Relaxed structures: Pnma GeSe(100) on C2/m Lu2Si2O7(010)

5 cells of GeSe(100) on 3 of Lu2Si2O7(010), with [001] along [001]; the film is strained by +4.7% and +2.0% in the plane and −1.8% along its normal. The learned potential PET-MAD placed the film on the substrate, for up to three pairs of terminations. DFT then relaxed up to 6 Å on each side of the interface, with the rest of the substrate held and the rest of the film rigid, and the same atoms of each slab alone.

The interface (50 Ge, 30 Lu, 105 O, 50 Se and 30 Si atoms), relaxed in r2SCAN+rVV10:
265
Lattice="4.6994 0 0 0.4733 19.6547 0 0 0 60.48" pbc="T T F"
O 0.819 1.763 6.591
Lu 3.992 3.27 6.585
O 2.48 4.79 6.59
O 4.11 8.315 6.591
Lu 2.583 9.822 6.585
O 1.071 11.341 6.59
O 2.701 14.867 6.591
Lu 1.174 16.373 6.585
O 4.362 17.893 6.59
Si 1.688 5.116 7.949
Si 4.979 11.668 7.949
Si 3.571 18.219 7.949
O 2.35 -0.002 7.974
Si 1.604 1.431 7.952
O 0.942 6.55 7.974
Si 0.195 7.983 7.952
O 4.232 13.101 7.974
Si 3.486 14.534 7.952
O 2.877 2.465 8.117
O 0.416 4.083 8.112
O 1.468 9.016 8.117
O 3.707 10.634 8.112
O 4.759 15.568 8.117
O 2.298 17.186 8.112
O 0.687 1.53 9.318
O 2.605 5.016 9.318
O 3.977 8.082 9.318
O 1.196 11.568 9.318
O 2.568 14.633 9.318
O 4.487 18.119 9.318
Lu 3.998 3.276 9.799
Lu 2.589 9.828 9.799
Lu 1.181 16.379 9.799
Lu 4.698 0 10.706
Lu 3.289 6.551 10.706
Lu 1.88 13.103 10.706
O 3.292 1.712 11.124
O 4.698 4.839 11.124
O 1.883 8.264 11.124
O 3.289 11.391 11.124
O 0.475 14.816 11.124
O 1.88 17.942 11.124
O 1.165 0.741 12.459
Si 2.373 1.823 12.459
O 1.645 3.276 12.459
Si 0.917 4.728 12.459
O 2.125 5.811 12.459
O 4.456 7.292 12.459
Si 0.964 8.375 12.459
O 0.237 9.827 12.459
Si 4.208 11.28 12.459
O 0.716 12.362 12.459
O 3.047 13.844 12.459
Si 4.255 14.927 12.459
O 3.527 16.379 12.459
Si 2.8 17.831 12.459
O 4.007 18.914 12.459
O 3.3 1.722 13.798
O 4.69 4.83 13.798
O 1.892 8.273 13.798
O 3.281 11.382 13.798
O 0.483 14.825 13.798
O 1.872 17.933 13.798
Lu 0 0 14.142
Lu 3.291 6.552 14.142
Lu 1.882 13.103 14.142
Lu 3.995 3.276 15.142
Lu 2.586 9.827 15.142
Lu 1.178 16.379 15.142
O 0.695 1.554 15.487
O 2.596 4.997 15.487
O 3.985 8.106 15.487
O 1.187 11.549 15.487
O 2.577 14.657 15.487
O 4.478 18.1 15.487
O 2.35 0 16.826
Si 1.622 1.452 16.826
O 2.829 2.535 16.826
O 0.461 4.017 16.826
Si 1.669 5.099 16.826
O 0.941 6.552 16.826
Si 0.213 8.004 16.826
O 1.421 9.086 16.826
O 3.752 10.568 16.826
Si 4.959 11.651 16.826
O 4.232 13.103 16.826
Si 3.504 14.555 16.826
O 4.712 15.638 16.826
O 2.343 17.12 16.826
Si 3.551 18.203 16.826
O 0.695 1.554 18.165
O 2.596 4.997 18.165
O 3.985 8.106 18.165
O 1.187 11.549 18.165
O 2.577 14.657 18.165
O 4.478 18.1 18.165
Lu 3.995 3.276 18.51
Lu 2.586 9.827 18.51
Lu 1.178 16.379 18.51
Lu 0 0 19.51
Lu 3.291 6.552 19.51
Lu 1.882 13.103 19.51
O 3.3 1.722 19.855
O 4.69 4.83 19.855
O 1.892 8.273 19.855
O 3.281 11.382 19.855
O 0.483 14.825 19.855
O 1.872 17.933 19.855
O 1.165 0.741 21.194
Si 2.373 1.823 21.194
O 1.645 3.276 21.194
Si 0.917 4.728 21.194
O 2.125 5.811 21.194
O 4.456 7.292 21.194
Si 0.964 8.375 21.194
O 0.237 9.827 21.194
Si 4.208 11.28 21.194
O 0.716 12.362 21.194
O 3.047 13.844 21.194
Si 4.255 14.927 21.194
O 3.527 16.379 21.194
Si 2.8 17.831 21.194
O 4.007 18.914 21.194
O 3.318 1.73 22.522
O 4.709 4.853 22.533
O 1.873 8.269 22.544
O 3.263 11.351 22.536
O 0.489 14.807 22.52
O 1.87 17.946 22.522
Lu 3.291 6.563 22.858
Lu 1.883 13.098 22.905
Lu 0.473 19.64 22.896
Lu 4.069 3.26 23.825
Lu 1.186 16.372 23.833
Lu 2.515 9.831 23.903
O 0.761 1.569 24.205
O 2.653 4.974 24.175
O 2.579 14.685 24.223
O 4.498 18.063 24.231
O 3.925 8.1 24.255
O 1.123 11.515 24.255
O 2.497 0.059 25.491
O 2.91 2.57 25.531
O 0.535 4.064 25.545
Si 1.75 5.13 25.504
O 0.985 6.55 25.465
O 4.105 13.05 25.51
O 4.782 15.541 25.521
O 2.288 17.232 25.51
Si 1.694 1.456 25.554
Si 4.84 7.927 25.585
O 3.663 10.532 25.623
Si 4.887 11.643 25.607
Si 3.481 14.546 25.591
Si 3.591 18.219 25.589
O 1.332 9.031 25.657
O 2.741 5.089 26.83
O 0.828 1.667 26.887
O 3.862 7.881 26.916
O 1.061 11.458 26.945
O 2.655 14.846 26.934
O 4.404 17.937 26.95
Lu 4.166 3.181 27.101
Lu 1.199 16.391 27.075
Lu 2.402 9.952 27.226
Ge 2.989 6.558 28.068
Se 4.787 4.902 29.365
Ge 3.92 11.185 29.527
Ge 3.679 18.844 29.531
Se 0.734 9.236 29.561
Ge 3.588 14.931 29.716
Ge 3.063 2.963 29.785
Se 0.742 13.156 29.788
Se 0.173 1.11 29.937
Se 0.641 16.894 29.913
Se 2.74 7.035 31.723
Se 3.116 11.049 31.906
Ge 0.927 5.429 31.999
Ge 1.327 9.095 31.999
Se 2.515 3.214 32.101
Se 3.059 18.858 32.06
Se 3.055 14.933 32.179
Ge 1.381 12.938 32.265
Ge 0.895 1.143 32.385
Ge 1.437 16.916 32.435
Ge 4.551 3.145 34.903
Ge 4.646 7.076 34.903
Ge 4.741 11.007 34.903
Ge 4.835 14.938 34.903
Ge 4.93 18.869 34.903
Se 2.838 1.196 35.203
Se 2.933 5.127 35.203
Se 3.027 9.058 35.203
Se 3.122 12.989 35.203
Se 3.216 16.92 35.203
Se 0.537 3.162 37.36
Se 0.632 7.093 37.36
Se 0.727 11.024 37.36
Se 0.821 14.955 37.36
Se 0.916 18.886 37.36
Ge 2.155 1.179 37.663
Ge 2.25 5.109 37.663
Ge 2.345 9.04 37.663
Ge 2.439 12.971 37.663
Ge 2.534 16.902 37.663
Ge 3.373 3.128 40.258
Ge 3.467 7.059 40.258
Ge 3.562 10.99 40.258
Ge 3.656 14.921 40.258
Ge 3.751 18.852 40.258
Se 0.289 1.146 40.555
Se 0.384 5.077 40.555
Se 0.478 9.008 40.555
Se 0.573 12.939 40.555
Se 0.668 16.87 40.555
Se 2.686 3.108 42.715
Se 2.78 7.039 42.715
Se 2.875 10.97 42.715
Se 2.97 14.901 42.715
Se 3.064 18.832 42.715
Ge 0.975 1.159 43.012
Ge 1.07 5.09 43.012
Ge 1.164 9.021 43.012
Ge 1.259 12.952 43.012
Ge 1.354 16.883 43.012
Ge 4.551 3.145 45.61
Ge 4.646 7.076 45.61
Ge 4.741 11.007 45.61
Ge 4.835 14.938 45.61
Ge 4.93 18.869 45.61
Se 2.838 1.196 45.911
Se 2.933 5.127 45.911
Se 3.027 9.058 45.911
Se 3.122 12.989 45.911
Se 3.216 16.92 45.911
Se 0.537 3.162 48.067
Se 0.632 7.093 48.067
Se 0.727 11.024 48.067
Se 0.821 14.955 48.067
Se 0.916 18.886 48.067
Ge 2.155 1.179 48.37
Ge 2.25 5.109 48.37
Ge 2.345 9.04 48.37
Ge 2.439 12.971 48.37
Ge 2.534 16.902 48.37
Ge 3.358 3.104 51.086
Ge 3.453 7.035 51.086
Ge 3.547 10.966 51.086
Ge 3.642 14.897 51.086
Ge 3.737 18.828 51.086
Se 0.288 1.114 51.333
Se 0.383 5.045 51.333
Se 0.477 8.976 51.333
Se 0.572 12.907 51.333
Se 0.667 16.838 51.333
Se 2.675 3.077 53.526
Se 2.77 7.008 53.526
Se 2.864 10.939 53.526
Se 2.959 14.87 53.526
Se 3.054 18.801 53.526
Ge 0.942 1.141 53.767
Ge 1.037 5.072 53.767
Ge 1.131 9.003 53.767
Ge 1.226 12.934 53.767
Ge 1.321 16.865 53.767

The strained slab of Pnma GeSe(100) alone (50 Ge and 50 Se atoms), relaxed in r2SCAN+rVV10:
100
Lattice="4.6994 0 0 0.4733 19.6547 0 0 0 38.4" pbc="T T F"
Ge 3.317 3.014 7.102
Ge 3.411 6.944 7.101
Ge 3.506 10.876 7.102
Ge 3.6 14.808 7.102
Ge 3.696 18.739 7.102
Se 0.256 1.018 7.32
Se 0.35 4.948 7.321
Se 0.444 8.879 7.32
Se 0.539 12.811 7.32
Se 0.634 16.742 7.32
Se 2.665 2.985 9.536
Se 2.759 6.916 9.536
Se 2.853 10.847 9.537
Se 2.949 14.778 9.536
Se 3.044 18.709 9.537
Ge 0.931 1.046 9.774
Ge 1.025 4.977 9.774
Ge 1.12 8.907 9.773
Ge 1.215 12.839 9.773
Ge 1.31 16.77 9.774
Ge 4.535 3.051 12.47
Ge 4.63 6.982 12.47
Ge 4.724 10.913 12.47
Ge 4.819 14.844 12.47
Ge 4.913 18.775 12.47
Se 2.822 1.103 12.77
Se 2.916 5.034 12.77
Se 3.011 8.965 12.77
Se 3.106 12.895 12.77
Se 3.2 16.826 12.77
Se 0.521 3.069 14.927
Se 0.616 7 14.927
Se 0.711 10.931 14.927
Se 0.805 14.862 14.927
Se 0.9 18.793 14.927
Ge 2.139 1.085 15.229
Ge 2.234 5.016 15.229
Ge 2.328 8.947 15.229
Ge 2.423 12.878 15.229
Ge 2.518 16.809 15.229
Ge 3.356 3.035 17.825
Ge 3.451 6.966 17.825
Ge 3.545 10.897 17.825
Ge 3.64 14.828 17.825
Ge 3.735 18.759 17.825
Se 0.273 1.053 18.122
Se 0.367 4.984 18.122
Se 0.462 8.915 18.122
Se 0.557 12.845 18.122
Se 0.651 16.776 18.122
Se 2.669 3.015 20.282
Se 2.764 6.946 20.282
Se 2.859 10.877 20.282
Se 2.953 14.808 20.282
Se 3.048 18.738 20.282
Ge 0.959 1.065 20.579
Ge 1.053 4.996 20.579
Ge 1.148 8.927 20.579
Ge 1.243 12.858 20.579
Ge 1.337 16.789 20.579
Ge 4.535 3.051 23.177
Ge 4.63 6.982 23.177
Ge 4.724 10.913 23.177
Ge 4.819 14.844 23.177
Ge 4.913 18.775 23.177
Se 2.822 1.103 23.478
Se 2.916 5.034 23.478
Se 3.011 8.965 23.478
Se 3.106 12.895 23.478
Se 3.2 16.826 23.478
Se 0.521 3.069 25.634
Se 0.616 7 25.634
Se 0.711 10.931 25.634
Se 0.805 14.862 25.634
Se 0.9 18.793 25.634
Ge 2.139 1.085 25.937
Ge 2.234 5.016 25.937
Ge 2.328 8.947 25.937
Ge 2.423 12.878 25.937
Ge 2.518 16.809 25.937
Ge 3.342 3.01 28.653
Ge 3.436 6.941 28.653
Ge 3.531 10.872 28.653
Ge 3.626 14.803 28.653
Ge 3.72 18.734 28.653
Se 0.272 1.021 28.9
Se 0.366 4.951 28.9
Se 0.461 8.883 28.9
Se 0.556 12.813 28.9
Se 0.65 16.744 28.9
Se 2.659 2.984 31.093
Se 2.753 6.915 31.093
Se 2.848 10.846 31.093
Se 2.943 14.776 31.093
Se 3.037 18.707 31.093
Ge 0.926 1.047 31.334
Ge 1.02 4.978 31.334
Ge 1.115 8.909 31.334
Ge 1.21 12.84 31.334
Ge 1.304 16.771 31.334
